Relaxed structures from a DFT study of gaseous Al(iBu)2; name: diisobutylaluminium

They can include metastable forms and fragments. An ion may have rearranged or come apart. Learned potentials proposed many of the starting structures.

The neutral form of Al(iBu)2 (1 Al, 8 C and 18 H atoms, doublet), relaxed in ωB97X-D3(BJ):
27
pbc="F F F"
Al 0.003 -0.257 1.749
C 0.004 2.256 -0.315
C 1.383 1.805 0.179
C 2.397 2.951 0.077
C 1.289 1.243 1.61
H -0.41 3.036 0.346
H -0.717 1.418 -0.337
H 0.048 2.669 -1.336
H 1.727 0.994 -0.489
H 3.396 2.626 0.409
H 2.485 3.324 -0.957
H 2.09 3.796 0.717
H 1.028 2.055 2.313
H 2.28 0.873 1.941
C -1.198 -3.38 -1.076
C -1.338 -2.298 0.001
C -2.407 -1.275 -0.398
C 0 -1.599 0.292
H -2.155 -3.897 -1.259
H -0.867 -2.935 -2.031
H -0.452 -4.137 -0.784
H -1.679 -2.79 0.931
H -3.376 -1.755 -0.606
H -2.101 -0.726 -1.306
H -2.572 -0.533 0.404
H 0.372 -1.111 -0.63
H 0.77 -2.353 0.554

The cation of Al(iBu)2 (1 Al, 8 C and 18 H atoms, charge +1, singlet), relaxed in ωB97X-D3(BJ):
27
pbc="F F F"
Al -0.528 -0.244 0.619
C -2.667 -0.154 -1.437
C -2.066 1.156 -0.92
C -0.69 1.397 -1.551
C -1.903 1.089 0.617
H -3.656 -0.349 -0.998
H -2.023 -1.03 -1.183
H -2.763 -0.163 -2.533
H -2.73 1.991 -1.199
H -0.211 2.315 -1.178
H -0.722 1.438 -2.649
H 0.022 0.547 -1.349
H -1.563 2.047 1.041
H -2.833 0.799 1.129
C 2.84 -0.868 -0.101
C 1.955 -1.118 1.119
C 1.642 0.2 1.844
C 0.609 -1.782 0.725
H 2.327 -0.231 -0.846
H 3.101 -1.814 -0.599
H 3.776 -0.362 0.178
H 2.497 -1.771 1.822
H 1.216 0.962 1.135
H 2.526 0.716 2.248
H 0.942 0.063 2.693
H 0.222 -2.415 1.544
H 0.678 -2.42 -0.168

The anion of Al(iBu)2 (1 Al, 8 C and 18 H atoms, charge -1, singlet), relaxed in ωB97X-D3(BJ):
27
pbc="F F F"
Al 0.603 1.011 -0.247
C -1.686 1.03 3.588
C -0.543 1.334 2.606
C 0.809 1.223 3.316
C -0.564 0.458 1.348
H -1.618 -0.013 3.947
H -2.667 1.146 3.099
H -1.665 1.695 4.473
H -0.655 2.389 2.286
H 1.626 1.504 2.631
H 0.865 1.873 4.209
H 0.988 0.182 3.644
H -1.589 0.455 0.914
H -0.365 -0.6 1.628
C -0.072 0.04 -3.62
C 0.858 -0.8 -2.739
C 0.98 -2.224 -3.301
C 0.401 -0.752 -1.276
H -1.101 -0.364 -3.588
H -0.11 1.08 -3.255
H 0.255 0.054 -4.676
H 1.863 -0.335 -2.794
H 1.338 -2.231 -4.348
H -0.001 -2.734 -3.277
H 1.679 -2.827 -2.698
H 1.012 -1.46 -0.672
H -0.642 -1.131 -1.2
